Relaxed structures: P4mm BaTiO3(110) on F-43m ZnSe(110)

1 cell of BaTiO3(110) on 1 of ZnSe(110), with [001] along [1-10]; the film is strained by +0.4% and −1.1% in the plane and +0.3% along its normal. The learned potential PET-MAD placed the film on the substrate, for up to three pairs of terminations. DFT then relaxed up to 6 Å on each side of the interface, with the rest of the substrate held and the rest of the film rigid, and the same atoms of each slab alone.

The strained slab of P4mm BaTiO3(110) alone (7 Ba, 21 O and 7 Ti atoms), relaxed in r2SCAN+rVV10:
35
Lattice="3.9914 0 0 0 5.6447 0 0 0 33.6" pbc="T T F"
O 0.071 4.54 7.161
Ba 2.078 3.15 8.208
O 2.06 0.462 8.33
Ti 0.085 0.108 8.403
O 0.061 1.89 9.673
O 0.065 4.627 9.823
Ti 0.157 3.07 11.142
O 2.028 3.169 11.138
Ba 2.093 0.316 11.176
O 0.064 1.75 12.536
O 0.058 4.594 12.593
Ti 0.146 0.309 13.977
O 2.031 0.307 13.977
Ba 2.1 3.131 13.977
O 0.061 1.72 15.386
O 0.063 4.543 15.39
Ba 2.1 0.308 16.798
Ti 0.146 3.131 16.798
O 2.031 3.13 16.798
O 0.063 1.721 18.211
O 0.061 4.543 18.207
Ti 0.146 0.309 19.619
O 2.031 0.307 19.619
Ba 2.1 3.131 19.619
O 0.061 1.72 21.028
O 0.063 4.543 21.031
Ba 2.099 0.275 22.415
Ti 0.164 3.037 22.459
O 2.025 3.122 22.461
O 0.064 4.579 23.784
O 0.057 1.845 23.919
Ti 0.098 0.071 25.191
O 2.053 0.427 25.271
Ba 2.083 3.108 25.407
O 0.069 4.518 26.449
